Relaxed structures from a DFT study of C at the Σ13 (31-40)[0001] symmetric tilt grain boundary in hcp Ru

They can include metastable forms and reference structures, such as a clean host or a free molecule. Learned potentials proposed many of the starting structures, and made any amorphous part.

A periodic cell (1 C and 144 Ru atoms), relaxed in r2SCAN with the first 24 atoms held:
145
Lattice="8.5247 0 0 4.2623 9.7498 0 0 0 23.9904" pbc="T T T"
Ru 3.197 2.252 0.565
Ru 7.459 2.252 0.565
Ru 5.328 8.077 0.669
Ru 9.591 8.077 0.669
Ru 7.459 9.561 0.87
Ru 11.722 9.561 0.87
Ru 5.328 5.434 0.982
Ru 9.591 5.434 0.982
Ru 3.197 6.902 1.822
Ru 7.459 6.902 1.822
Ru 5.328 2.799 1.96
Ru 9.591 2.799 1.96
Ru 5.328 7.674 22.031
Ru 9.591 7.674 22.031
Ru 3.197 2.027 22.169
Ru 7.459 2.027 22.169
Ru 1.066 0.559 23.008
Ru 5.328 0.559 23.008
Ru 3.197 4.686 23.12
Ru 7.459 4.686 23.12
Ru 5.328 3.202 23.321
Ru 9.591 3.202 23.321
Ru 3.197 7.127 23.426
Ru 7.459 7.127 23.426
Ru 3.197 4.31 2.215
Ru 7.46 4.31 2.213
Ru 1.066 0.186 2.473
Ru 5.328 0.186 2.474
Ru 3.196 1.625 3.032
Ru 7.46 1.625 3.03
Ru 5.328 7.272 3.227
Ru 9.591 7.272 3.228
Ru 7.46 8.786 3.57
Ru 11.722 8.785 3.567
Ru 5.328 4.67 3.738
Ru 9.591 4.67 3.739
Ru 3.196 6.134 4.311
Ru 7.459 6.133 4.312
Ru 1.065 2.029 4.521
Ru 5.329 2.03 4.521
Ru 3.197 3.533 4.851
Ru 7.459 3.535 4.852
Ru 5.326 9.168 5.067
Ru 9.594 9.169 5.069
Ru 3.199 0.896 5.617
Ru 7.458 0.898 5.607
Ru 5.328 6.532 5.809
Ru 9.589 6.533 5.808
Ru 7.46 8.038 6.162
Ru 11.723 8.039 6.166
Ru 5.329 3.923 6.36
Ru 9.59 3.923 6.364
Ru 3.194 5.393 6.894
Ru 7.462 5.404 6.904
Ru 1.064 1.289 7.101
Ru 5.329 1.287 7.116
Ru 3.194 2.791 7.456
Ru 7.46 2.788 7.452
Ru 5.339 8.436 7.656
Ru 9.584 8.441 7.662
Ru 3.204 0.161 8.201
Ru 7.463 0.154 8.225
Ru 5.332 5.754 8.37
Ru 9.589 5.774 8.39
Ru 3.185 7.276 8.705
Ru 7.461 7.286 8.742
Ru 5.328 3.185 8.943
Ru 9.588 3.187 8.947
Ru 3.195 4.629 9.501
Ru 7.455 4.638 9.501
Ru 5.35 0.526 9.743
Ru 1.041 0.527 9.755
Ru 3.217 2.028 10.034
Ru 7.467 2.032 10.027
Ru 5.234 7.624 10.127
Ru 9.629 7.652 10.148
Ru 11.658 9.158 11.039
Ru 9.585 5.043 11.14
Ru 5.325 5.071 11.153
Ru 3.181 6.507 11.341
Ru 7.482 6.5 11.312
C 5.85 9.131 11.314
Ru 7.799 9.156 11.305
Ru 5.35 2.618 11.417
Ru 9.619 2.621 11.429
Ru 9.592 7.5 12.546
Ru 5.299 7.468 12.569
Ru 7.466 1.729 12.689
Ru 3.241 1.76 12.696
Ru 5.383 0.265 12.947
Ru 1.029 0.262 12.968
Ru 3.191 4.372 13.026
Ru 7.458 4.36 13.017
Ru 5.338 2.893 13.829
Ru 9.596 2.883 13.831
Ru 7.468 6.985 13.949
Ru 3.197 6.986 13.98
Ru 9.592 5.481 14.238
Ru 5.337 5.474 14.251
Ru 7.475 9.612 14.491
Ru 11.726 9.598 14.526
Ru 5.345 8.146 15.045
Ru 9.588 8.143 15.038
Ru 3.201 2.492 15.257
Ru 7.465 2.489 15.255
Ru 1.075 0.997 15.63
Ru 5.332 0.991 15.602
Ru 3.201 5.097 15.759
Ru 7.465 5.098 15.757
Ru 5.332 3.622 16.334
Ru 9.595 3.624 16.331
Ru 7.465 7.724 16.532
Ru 11.728 7.724 16.533
Ru 5.333 6.223 16.869
Ru 9.593 6.223 16.867
Ru 3.205 0.582 17.097
Ru 7.462 0.582 17.097
Ru 5.334 8.847 17.628
Ru 9.595 8.845 17.624
Ru 3.202 3.212 17.828
Ru 7.463 3.214 17.827
Ru 1.069 1.708 18.193
Ru 5.333 1.708 18.19
Ru 3.201 5.822 18.38
Ru 7.463 5.823 18.377
Ru 5.332 4.335 18.927
Ru 9.595 4.336 18.927
Ru 7.464 8.447 19.139
Ru 11.725 8.448 19.14
Ru 5.331 6.945 19.469
Ru 9.594 6.946 19.467
Ru 3.2 1.295 19.679
Ru 7.462 1.295 19.681
Ru 5.331 9.573 20.259
Ru 9.593 9.573 20.257
Ru 3.2 3.932 20.426
Ru 7.462 3.932 20.425
Ru 1.068 2.427 20.763
Ru 5.33 2.427 20.763
Ru 3.198 6.522 20.954
Ru 7.461 6.522 20.954
Ru 5.33 5.077 21.518
Ru 9.592 5.076 21.517
Ru 7.462 9.192 21.781
Ru 11.723 9.192 21.782

A periodic cell (144 Ru atoms), relaxed in r2SCAN with the first 24 atoms held:
144
Lattice="8.5247 0 0 4.2623 9.7498 0 0 0 23.9904" pbc="T T T"
Ru 3.197 2.252 0.565
Ru 7.459 2.252 0.565
Ru 5.328 8.077 0.669
Ru 9.591 8.077 0.669
Ru 7.459 9.561 0.87
Ru 11.722 9.561 0.87
Ru 5.328 5.434 0.982
Ru 9.591 5.434 0.982
Ru 3.197 6.902 1.822
Ru 7.459 6.902 1.822
Ru 5.328 2.799 1.96
Ru 9.591 2.799 1.96
Ru 5.328 7.674 22.031
Ru 9.591 7.674 22.031
Ru 3.197 2.027 22.169
Ru 7.459 2.027 22.169
Ru 1.066 0.559 23.008
Ru 5.328 0.559 23.008
Ru 3.197 4.686 23.12
Ru 7.459 4.686 23.12
Ru 5.328 3.202 23.321
Ru 9.591 3.202 23.321
Ru 3.197 7.127 23.426
Ru 7.459 7.127 23.426
Ru 3.197 4.313 2.216
Ru 7.459 4.313 2.216
Ru 1.066 0.192 2.482
Ru 5.328 0.192 2.481
Ru 3.198 1.637 3.041
Ru 7.46 1.637 3.041
Ru 5.328 7.287 3.236
Ru 9.591 7.287 3.235
Ru 7.46 8.794 3.577
Ru 11.722 8.794 3.577
Ru 5.329 4.684 3.744
Ru 9.591 4.684 3.744
Ru 3.198 6.152 4.321
Ru 7.46 6.152 4.321
Ru 1.066 2.051 4.531
Ru 5.328 2.051 4.531
Ru 3.198 3.554 4.861
Ru 7.46 3.554 4.861
Ru 5.329 9.19 5.077
Ru 9.592 9.19 5.077
Ru 3.197 0.923 5.622
Ru 7.46 0.923 5.622
Ru 5.328 6.556 5.819
Ru 9.591 6.556 5.819
Ru 7.46 8.062 6.177
Ru 11.723 8.062 6.177
Ru 5.329 3.946 6.374
Ru 9.592 3.946 6.374
Ru 3.197 5.429 6.918
Ru 7.46 5.429 6.918
Ru 1.067 1.315 7.134
Ru 5.329 1.315 7.134
Ru 3.198 2.818 7.464
Ru 7.46 2.818 7.464
Ru 5.329 8.466 7.675
Ru 9.591 8.466 7.675
Ru 3.198 0.185 8.252
Ru 7.46 0.185 8.252
Ru 5.329 5.825 8.418
Ru 9.592 5.825 8.418
Ru 7.461 7.331 8.76
Ru 11.723 7.331 8.76
Ru 5.329 3.232 8.955
Ru 9.591 3.232 8.955
Ru 3.199 4.677 9.514
Ru 7.461 4.677 9.514
Ru 1.067 0.556 9.779
Ru 5.33 0.556 9.779
Ru 3.199 2.071 10.036
Ru 7.461 2.071 10.036
Ru 5.33 7.716 10.173
Ru 9.592 7.716 10.173
Ru 7.46 9.186 11.011
Ru 11.723 9.186 11.011
Ru 5.33 5.059 11.128
Ru 9.593 5.059 11.128
Ru 3.198 6.542 11.326
Ru 7.46 6.542 11.326
Ru 5.33 2.617 11.431
Ru 9.592 2.617 11.431
Ru 5.33 7.49 12.56
Ru 9.592 7.49 12.56
Ru 3.198 1.665 12.663
Ru 7.461 1.665 12.663
Ru 1.067 0.182 12.862
Ru 5.33 0.182 12.863
Ru 3.197 4.309 12.978
Ru 7.46 4.309 12.978
Ru 5.329 2.837 13.818
Ru 9.592 2.837 13.818
Ru 3.199 6.943 13.954
Ru 7.461 6.943 13.955
Ru 5.329 5.428 14.21
Ru 9.591 5.428 14.211
Ru 7.46 9.549 14.475
Ru 11.723 9.549 14.475
Ru 5.329 8.103 15.036
Ru 9.592 8.103 15.036
Ru 3.198 2.453 15.232
Ru 7.46 2.453 15.232
Ru 1.066 0.946 15.572
Ru 5.329 0.946 15.572
Ru 3.198 5.057 15.739
Ru 7.46 5.058 15.739
Ru 5.329 3.589 16.316
Ru 9.591 3.589 16.316
Ru 7.46 7.69 16.526
Ru 11.723 7.69 16.526
Ru 5.328 6.188 16.856
Ru 9.591 6.188 16.856
Ru 3.197 0.551 17.072
Ru 7.46 0.551 17.072
Ru 5.329 8.819 17.617
Ru 9.591 8.819 17.617
Ru 3.198 3.185 17.814
Ru 7.46 3.185 17.814
Ru 1.066 1.679 18.172
Ru 5.329 1.679 18.172
Ru 3.198 5.795 18.368
Ru 7.46 5.795 18.368
Ru 5.329 4.313 18.914
Ru 9.592 4.313 18.914
Ru 7.46 8.427 19.13
Ru 11.723 8.427 19.13
Ru 5.329 6.924 19.459
Ru 9.591 6.924 19.459
Ru 3.197 1.276 19.669
Ru 7.46 1.276 19.669
Ru 5.329 9.557 20.246
Ru 9.591 9.557 20.246
Ru 3.198 3.918 20.414
Ru 7.46 3.918 20.414
Ru 1.066 2.412 20.755
Ru 5.329 2.412 20.754
Ru 3.197 6.511 20.95
Ru 7.459 6.511 20.95
Ru 5.328 5.067 21.509
Ru 9.591 5.067 21.509
Ru 7.46 9.188 21.775
Ru 11.722 9.188 21.775

A slab (1 C and 144 Ru atoms, net moment 3 μB), relaxed in r2SCAN with the first 24 atoms held:
145
Lattice="8.5247 0 0 4.2623 9.7498 0 0 0 35.93" pbc="T T F"
Ru 5.33 7.684 16.009
Ru 9.592 7.684 16.009
Ru 3.198 2.045 16.14
Ru 7.461 2.045 16.14
Ru 1.067 0.569 16.972
Ru 5.33 0.569 16.972
Ru 3.198 4.705 17.089
Ru 7.461 4.705 17.089
Ru 5.33 3.214 17.297
Ru 9.592 3.214 17.297
Ru 3.198 7.139 17.406
Ru 7.461 7.139 17.406
Ru 3.198 2.265 18.526
Ru 7.461 2.265 18.526
Ru 5.33 8.091 18.634
Ru 9.592 8.091 18.634
Ru 7.461 9.581 18.842
Ru 11.723 9.581 18.842
Ru 5.33 5.447 18.957
Ru 9.592 5.447 18.957
Ru 3.198 6.922 19.791
Ru 7.461 6.922 19.791
Ru 5.33 2.812 19.922
Ru 9.592 2.812 19.922
Ru 5.328 7.522 6.499
Ru 9.591 7.522 6.499
Ru 3.197 1.688 6.7
Ru 7.46 1.688 6.7
Ru 5.329 0.05 7.06
Ru 1.067 0.05 7.06
Ru 3.198 4.258 7.247
Ru 7.46 4.258 7.247
Ru 5.329 2.834 7.649
Ru 9.591 2.834 7.649
Ru 3.196 6.953 7.862
Ru 7.459 6.953 7.862
Ru 5.329 5.445 8.272
Ru 9.592 5.445 8.272
Ru 7.46 9.542 8.494
Ru 11.722 9.542 8.494
Ru 5.329 8.072 8.981
Ru 9.591 8.072 8.981
Ru 3.198 2.462 9.141
Ru 7.46 2.462 9.141
Ru 1.067 0.969 9.569
Ru 5.329 0.969 9.569
Ru 3.198 5.079 9.764
Ru 7.461 5.079 9.764
Ru 5.329 3.585 10.224
Ru 9.591 3.585 10.224
Ru 7.46 7.688 10.482
Ru 11.723 7.688 10.482
Ru 5.329 6.185 10.864
Ru 9.592 6.185 10.864
Ru 3.198 0.563 11.078
Ru 7.46 0.563 11.078
Ru 5.329 8.827 11.578
Ru 9.591 8.827 11.578
Ru 3.198 3.193 11.772
Ru 7.46 3.193 11.772
Ru 1.067 1.683 12.152
Ru 5.329 1.683 12.152
Ru 3.198 5.81 12.367
Ru 7.46 5.81 12.367
Ru 5.329 4.322 12.872
Ru 9.591 4.322 12.872
Ru 7.46 8.441 13.09
Ru 11.722 8.441 13.09
Ru 5.329 6.936 13.441
Ru 9.592 6.936 13.441
Ru 3.198 1.294 13.648
Ru 7.46 1.294 13.648
Ru 5.329 9.572 14.221
Ru 9.591 9.572 14.221
Ru 3.198 3.932 14.377
Ru 7.46 3.932 14.377
Ru 1.067 2.425 14.729
Ru 5.33 2.425 14.73
Ru 3.198 6.528 14.931
Ru 7.46 6.527 14.93
Ru 5.329 5.077 15.479
Ru 9.592 5.077 15.479
Ru 7.46 9.199 15.752
Ru 11.723 9.199 15.752
Ru 3.198 4.326 20.183
Ru 7.461 4.326 20.181
Ru 1.067 0.204 20.454
Ru 5.329 0.204 20.454
Ru 3.199 1.654 21.001
Ru 7.461 1.653 21
Ru 5.33 7.3 21.202
Ru 9.591 7.3 21.202
Ru 7.46 8.809 21.554
Ru 11.722 8.808 21.552
Ru 5.329 4.699 21.709
Ru 9.592 4.697 21.713
Ru 3.197 6.167 22.28
Ru 7.461 6.167 22.28
Ru 1.067 2.063 22.489
Ru 5.328 2.06 22.489
Ru 3.198 3.567 22.841
Ru 7.461 3.567 22.84
Ru 5.328 9.2 23.058
Ru 9.593 9.197 23.059
Ru 3.198 0.935 23.569
Ru 7.461 0.937 23.565
Ru 5.329 6.557 23.773
Ru 9.593 6.558 23.779
Ru 7.457 8.072 24.161
Ru 11.723 8.067 24.161
Ru 5.331 3.953 24.353
Ru 9.588 3.952 24.361
Ru 3.199 5.436 24.852
Ru 7.462 5.442 24.86
Ru 1.073 1.306 25.073
Ru 5.33 1.312 25.066
Ru 7.458 2.818 25.443
Ru 3.189 2.82 25.46
Ru 5.335 8.457 25.709
Ru 9.582 8.452 25.704
Ru 7.45 0.194 26.15
Ru 3.206 0.198 26.159
Ru 5.33 5.848 26.364
Ru 9.596 5.833 26.373
Ru 7.464 7.327 26.78
Ru 11.719 7.34 26.785
Ru 5.342 3.224 26.936
Ru 9.585 3.201 26.973
Ru 3.2 4.674 27.431
Ru 7.469 4.668 27.442
Ru 1.039 0.57 27.634
Ru 5.334 0.545 27.653
Ru 7.417 2.072 28.04
Ru 3.254 2.11 28.067
Ru 5.333 7.686 28.275
Ru 9.586 7.701 28.291
Ru 11.701 9.112 28.683
Ru 7.422 9.177 28.781
Ru 5.339 4.939 28.879
Ru 9.615 4.948 28.895
Ru 3.221 6.561 29.23
Ru 7.485 6.574 29.238
C 2.137 1.022 29.369
Ru 5.404 2.676 29.446
Ru 9.439 2.545 29.468

A slab (1 C and 144 Ru atoms, net moment 1.4 μB), relaxed in r2SCAN with the first 24 atoms held:
145
Lattice="8.5247 0 0 4.2623 9.7498 0 0 0 35.93" pbc="T T F"
Ru 5.33 7.684 16.009
Ru 9.592 7.684 16.009
Ru 3.198 2.045 16.14
Ru 7.461 2.045 16.14
Ru 1.067 0.569 16.972
Ru 5.33 0.569 16.972
Ru 3.198 4.705 17.089
Ru 7.461 4.705 17.089
Ru 5.33 3.214 17.297
Ru 9.592 3.214 17.297
Ru 3.198 7.139 17.406
Ru 7.461 7.139 17.406
Ru 3.198 2.265 18.526
Ru 7.461 2.265 18.526
Ru 5.33 8.091 18.634
Ru 9.592 8.091 18.634
Ru 7.461 9.581 18.842
Ru 11.723 9.581 18.842
Ru 5.33 5.447 18.957
Ru 9.592 5.447 18.957
Ru 3.198 6.922 19.791
Ru 7.461 6.922 19.791
Ru 5.33 2.812 19.922
Ru 9.592 2.812 19.922
C 1.067 1.687 6.117
Ru 5.329 7.389 6.492
Ru 9.591 7.536 6.496
Ru 3.083 1.67 6.665
Ru 7.575 1.671 6.664
Ru 5.329 9.655 6.982
Ru 5.329 0.073 7.05
Ru 3.238 4.296 7.254
Ru 7.42 4.297 7.254
Ru 5.329 2.801 7.609
Ru 9.591 2.962 7.666
Ru 3.19 6.949 7.876
Ru 7.467 6.949 7.876
Ru 5.329 5.441 8.298
Ru 9.592 5.475 8.277
Ru 7.447 9.544 8.479
Ru 11.734 9.544 8.479
Ru 5.329 8.046 9.001
Ru 9.591 8.097 8.979
Ru 3.201 2.467 9.127
Ru 7.458 2.467 9.127
Ru 5.329 0.975 9.549
Ru 1.067 0.966 9.576
Ru 3.2 5.075 9.771
Ru 7.459 5.075 9.771
Ru 5.329 3.569 10.216
Ru 9.591 3.582 10.245
Ru 7.464 7.689 10.487
Ru 11.72 7.689 10.486
Ru 5.33 6.178 10.878
Ru 9.592 6.192 10.863
Ru 3.201 0.564 11.068
Ru 7.457 0.564 11.068
Ru 5.329 8.831 11.566
Ru 9.591 8.831 11.576
Ru 3.201 3.191 11.773
Ru 7.458 3.192 11.773
Ru 1.067 1.683 12.141
Ru 5.33 1.68 12.149
Ru 3.197 5.812 12.372
Ru 7.462 5.812 12.372
Ru 5.329 4.322 12.871
Ru 9.591 4.323 12.875
Ru 7.459 8.443 13.089
Ru 11.724 8.443 13.089
Ru 5.33 6.936 13.444
Ru 9.592 6.941 13.443
Ru 3.197 1.294 13.646
Ru 7.462 1.294 13.645
Ru 5.329 9.572 14.223
Ru 9.591 9.572 14.221
Ru 3.198 3.929 14.374
Ru 7.46 3.929 14.374
Ru 1.067 2.425 14.729
Ru 5.33 2.422 14.729
Ru 3.198 6.529 14.931
Ru 7.461 6.529 14.931
Ru 5.329 5.076 15.478
Ru 9.592 5.077 15.479
Ru 7.46 9.198 15.753
Ru 11.723 9.198 15.753
Ru 3.198 4.327 20.178
Ru 7.46 4.327 20.178
Ru 1.067 0.205 20.452
Ru 5.329 0.205 20.453
Ru 3.198 1.655 21.001
Ru 7.46 1.655 21.001
Ru 5.33 7.302 21.201
Ru 9.592 7.302 21.202
Ru 7.46 8.809 21.554
Ru 11.722 8.809 21.554
Ru 5.329 4.699 21.71
Ru 9.592 4.699 21.709
Ru 3.198 6.171 22.283
Ru 7.46 6.171 22.283
Ru 1.067 2.064 22.49
Ru 5.329 2.063 22.49
Ru 3.198 3.568 22.841
Ru 7.46 3.568 22.841
Ru 5.329 9.2 23.058
Ru 9.591 9.199 23.059
Ru 3.198 0.937 23.564
Ru 7.46 0.937 23.564
Ru 5.329 6.56 23.779
Ru 9.592 6.56 23.779
Ru 7.46 8.07 24.159
Ru 11.723 8.07 24.159
Ru 5.329 3.954 24.353
Ru 9.591 3.954 24.353
Ru 3.198 5.44 24.853
Ru 7.46 5.44 24.853
Ru 1.067 1.313 25.067
Ru 5.33 1.313 25.067
Ru 3.198 2.816 25.449
Ru 7.46 2.816 25.449
Ru 5.329 8.462 25.707
Ru 9.591 8.462 25.707
Ru 3.198 0.206 26.168
Ru 7.461 0.206 26.168
Ru 5.329 5.846 26.362
Ru 9.591 5.846 26.362
Ru 7.46 7.339 26.789
Ru 11.723 7.339 26.789
Ru 5.329 3.2 26.95
Ru 9.591 3.2 26.95
Ru 3.197 4.67 27.437
Ru 7.46 4.67 27.437
Ru 1.067 0.572 27.659
Ru 5.329 0.572 27.659
Ru 3.196 2.08 28.069
Ru 7.459 2.08 28.069
Ru 5.329 7.712 28.282
Ru 9.591 7.711 28.282
Ru 7.46 9.136 28.684
Ru 11.723 9.136 28.684
Ru 5.329 4.927 28.871
Ru 9.591 4.927 28.871
Ru 3.197 6.565 29.231
Ru 7.46 6.565 29.231
Ru 5.328 2.65 29.431
Ru 9.591 2.649 29.431

A slab (1 C and 143 Ru atoms, net moment 2 μB), relaxed in r2SCAN with the first 24 atoms held:
144
Lattice="8.5247 0 0 4.2623 9.7498 0 0 0 35.93" pbc="T T F"
Ru 5.33 7.684 16.009
Ru 9.592 7.684 16.009
Ru 3.198 2.045 16.14
Ru 7.461 2.045 16.14
Ru 1.067 0.569 16.972
Ru 5.33 0.569 16.972
Ru 3.198 4.705 17.089
Ru 7.461 4.705 17.089
Ru 5.33 3.214 17.297
Ru 9.592 3.214 17.297
Ru 3.198 7.139 17.406
Ru 7.461 7.139 17.406
Ru 3.198 2.265 18.526
Ru 7.461 2.265 18.526
Ru 5.33 8.091 18.634
Ru 9.592 8.091 18.634
Ru 7.461 9.581 18.842
Ru 11.723 9.581 18.842
Ru 5.33 5.447 18.957
Ru 9.592 5.447 18.957
Ru 3.198 6.922 19.791
Ru 7.461 6.922 19.791
Ru 5.33 2.812 19.922
Ru 9.592 2.812 19.922
Ru 5.329 7.522 6.499
Ru 9.59 7.522 6.499
Ru 3.197 1.688 6.7
Ru 7.46 1.688 6.7
Ru 1.067 0.05 7.06
Ru 5.329 0.05 7.06
Ru 3.198 4.258 7.247
Ru 7.46 4.258 7.247
Ru 5.329 2.834 7.649
Ru 9.591 2.834 7.649
Ru 3.196 6.953 7.862
Ru 7.459 6.953 7.862
Ru 5.329 5.445 8.273
Ru 9.592 5.445 8.273
Ru 7.46 9.542 8.494
Ru 11.722 9.542 8.494
Ru 5.329 8.072 8.981
Ru 9.591 8.072 8.981
Ru 3.198 2.462 9.142
Ru 7.46 2.462 9.142
Ru 1.067 0.969 9.569
Ru 5.329 0.969 9.569
Ru 3.198 5.079 9.764
Ru 7.461 5.079 9.764
Ru 5.329 3.585 10.224
Ru 9.591 3.585 10.224
Ru 7.46 7.688 10.482
Ru 11.723 7.688 10.482
Ru 5.329 6.185 10.864
Ru 9.592 6.185 10.864
Ru 3.198 0.563 11.078
Ru 7.46 0.563 11.078
Ru 5.329 8.827 11.578
Ru 9.591 8.827 11.578
Ru 3.198 3.193 11.772
Ru 7.46 3.193 11.772
Ru 1.067 1.683 12.152
Ru 5.329 1.683 12.152
Ru 3.198 5.81 12.367
Ru 7.46 5.81 12.367
Ru 5.329 4.322 12.872
Ru 9.591 4.322 12.873
Ru 7.46 8.441 13.09
Ru 11.722 8.441 13.09
Ru 5.329 6.936 13.441
Ru 9.592 6.936 13.441
Ru 3.198 1.294 13.648
Ru 7.46 1.294 13.648
Ru 5.329 9.572 14.221
Ru 9.591 9.572 14.221
Ru 3.198 3.932 14.377
Ru 7.46 3.932 14.377
Ru 1.067 2.425 14.729
Ru 5.33 2.424 14.73
Ru 3.198 6.528 14.931
Ru 7.46 6.527 14.931
Ru 5.329 5.077 15.479
Ru 9.592 5.077 15.479
Ru 7.461 9.199 15.752
Ru 11.723 9.199 15.752
Ru 3.198 4.328 20.177
Ru 7.46 4.328 20.177
Ru 1.067 0.202 20.452
Ru 5.329 0.204 20.454
Ru 3.198 1.654 21.002
Ru 7.46 1.654 21.002
Ru 5.329 7.304 21.203
Ru 9.592 7.303 21.204
Ru 7.462 8.807 21.556
Ru 11.721 8.807 21.557
Ru 5.329 4.7 21.71
Ru 9.592 4.697 21.709
Ru 3.198 6.174 22.284
Ru 7.46 6.174 22.284
Ru 1.067 2.058 22.494
Ru 5.329 2.061 22.494
Ru 3.203 3.567 22.835
Ru 7.455 3.567 22.835
Ru 5.329 9.197 23.057
Ru 9.591 9.199 23.066
Ru 3.2 0.933 23.568
Ru 7.458 0.933 23.568
Ru 5.329 6.571 23.786
Ru 9.592 6.57 23.785
Ru 7.46 8.076 24.17
Ru 11.723 8.076 24.17
Ru 5.329 3.958 24.35
Ru 9.591 3.962 24.306
Ru 3.195 5.442 24.849
Ru 7.463 5.442 24.849
Ru 1.067 1.299 25.06
Ru 5.329 1.304 25.08
Ru 3.203 2.816 25.434
Ru 7.455 2.816 25.434
Ru 5.329 8.47 25.725
Ru 9.592 8.473 25.716
Ru 3.191 0.212 26.196
Ru 7.468 0.213 26.196
Ru 5.329 5.84 26.367
Ru 9.591 5.818 26.398
Ru 9.591 3.229 26.837
Ru 7.462 7.337 26.791
Ru 11.72 7.337 26.792
Ru 5.328 3.203 26.959
Ru 3.204 4.69 27.407
Ru 7.452 4.69 27.406
Ru 5.329 0.58 27.683
Ru 1.067 0.58 27.755
Ru 3.138 2.118 28.119
Ru 7.518 2.119 28.12
Ru 5.329 7.713 28.298
Ru 9.591 7.678 28.297
C 9.59 2.569 28.703
Ru 7.486 9.109 28.689
Ru 11.697 9.109 28.689
Ru 9.591 4.68 28.902
Ru 5.329 4.928 28.886
Ru 3.176 6.531 29.215
Ru 7.481 6.53 29.215
Ru 5.327 2.633 29.417

A slab (1 C and 143 Ru atoms, net moment 2.6 μB), relaxed in r2SCAN with the first 24 atoms held:
144
Lattice="8.5247 0 0 4.2623 9.7498 0 0 0 35.93" pbc="T T F"
Ru 5.33 7.684 16.009
Ru 9.592 7.684 16.009
Ru 3.198 2.045 16.14
Ru 7.461 2.045 16.14
Ru 1.067 0.569 16.972
Ru 5.33 0.569 16.972
Ru 3.198 4.705 17.089
Ru 7.461 4.705 17.089
Ru 5.33 3.214 17.297
Ru 9.592 3.214 17.297
Ru 3.198 7.139 17.406
Ru 7.461 7.139 17.406
Ru 3.198 2.265 18.526
Ru 7.461 2.265 18.526
Ru 5.33 8.091 18.634
Ru 9.592 8.091 18.634
Ru 7.461 9.581 18.842
Ru 11.723 9.581 18.842
Ru 5.33 5.447 18.957
Ru 9.592 5.447 18.957
Ru 3.198 6.922 19.791
Ru 7.461 6.922 19.791
Ru 5.33 2.812 19.922
Ru 9.592 2.812 19.922
Ru 5.327 7.522 6.499
Ru 9.591 7.522 6.499
Ru 3.197 1.688 6.7
Ru 7.46 1.688 6.7
Ru 1.067 0.05 7.06
Ru 5.329 0.05 7.06
Ru 3.198 4.259 7.247
Ru 7.46 4.258 7.247
Ru 5.329 2.834 7.649
Ru 9.591 2.834 7.649
Ru 3.196 6.952 7.863
Ru 7.459 6.953 7.861
Ru 5.33 5.445 8.273
Ru 9.592 5.445 8.273
Ru 7.46 9.542 8.495
Ru 11.722 9.543 8.494
Ru 5.329 8.072 8.981
Ru 9.591 8.072 8.981
Ru 3.198 2.462 9.142
Ru 7.46 2.462 9.142
Ru 1.066 0.969 9.569
Ru 5.329 0.969 9.569
Ru 3.198 5.079 9.764
Ru 7.461 5.079 9.764
Ru 5.329 3.585 10.224
Ru 9.591 3.585 10.224
Ru 7.46 7.688 10.482
Ru 11.723 7.689 10.482
Ru 5.329 6.185 10.864
Ru 9.592 6.186 10.864
Ru 3.198 0.563 11.078
Ru 7.46 0.563 11.079
Ru 5.329 8.827 11.578
Ru 9.591 8.827 11.578
Ru 3.198 3.193 11.772
Ru 7.46 3.193 11.772
Ru 1.067 1.683 12.152
Ru 5.329 1.683 12.152
Ru 3.198 5.81 12.367
Ru 7.46 5.81 12.367
Ru 5.329 4.322 12.873
Ru 9.591 4.322 12.873
Ru 7.46 8.441 13.09
Ru 11.722 8.441 13.09
Ru 5.329 6.936 13.441
Ru 9.591 6.936 13.441
Ru 3.198 1.294 13.648
Ru 7.46 1.294 13.648
Ru 5.329 9.572 14.221
Ru 9.592 9.572 14.222
Ru 3.198 3.932 14.377
Ru 7.46 3.932 14.377
Ru 1.067 2.425 14.729
Ru 5.33 2.425 14.73
Ru 3.198 6.528 14.931
Ru 7.46 6.528 14.931
Ru 5.329 5.077 15.479
Ru 9.592 5.077 15.48
Ru 7.461 9.2 15.752
Ru 11.723 9.199 15.752
Ru 3.198 4.327 20.178
Ru 7.46 4.327 20.179
Ru 1.067 0.202 20.452
Ru 5.329 0.205 20.452
Ru 3.198 1.655 20.999
Ru 7.46 1.655 20.999
Ru 5.33 7.3 21.203
Ru 9.592 7.3 21.204
Ru 7.461 8.806 21.556
Ru 11.721 8.806 21.557
Ru 5.329 4.698 21.711
Ru 9.591 4.699 21.711
Ru 3.195 6.17 22.286
Ru 7.463 6.17 22.287
Ru 1.067 2.063 22.487
Ru 5.329 2.066 22.487
Ru 3.194 3.569 22.84
Ru 7.463 3.569 22.84
Ru 5.329 9.199 23.056
Ru 9.591 9.199 23.058
Ru 3.198 0.938 23.555
Ru 7.459 0.938 23.555
Ru 5.329 6.561 23.784
Ru 9.592 6.558 23.791
Ru 7.455 8.067 24.159
Ru 11.728 8.068 24.159
Ru 9.591 3.946 24.377
Ru 5.329 3.961 24.352
Ru 3.199 5.44 24.858
Ru 7.458 5.44 24.858
Ru 1.067 1.302 25.061
Ru 5.329 1.313 25.061
Ru 3.205 2.812 25.444
Ru 7.454 2.812 25.445
Ru 5.328 8.463 25.731
Ru 9.591 8.452 25.684
Ru 3.2 0.206 26.157
Ru 7.458 0.207 26.157
Ru 5.329 5.842 26.376
Ru 9.591 5.826 26.394
Ru 7.456 7.342 26.8
Ru 11.726 7.343 26.8
Ru 9.591 3.182 26.906
Ru 5.328 3.238 26.955
Ru 3.183 4.659 27.431
Ru 7.473 4.659 27.431
Ru 1.066 0.587 27.646
Ru 5.329 0.602 27.66
Ru 3.219 2.082 28.035
Ru 7.436 2.082 28.036
Ru 5.329 7.678 28.32
Ru 9.591 7.85 28.253
Ru 7.424 9.186 28.655
Ru 11.758 9.185 28.656
Ru 5.329 4.961 28.891
Ru 9.59 4.682 28.965
Ru 3.093 6.521 29.238
Ru 7.563 6.523 29.239
Ru 5.328 2.636 29.43
C 9.59 6.462 29.704
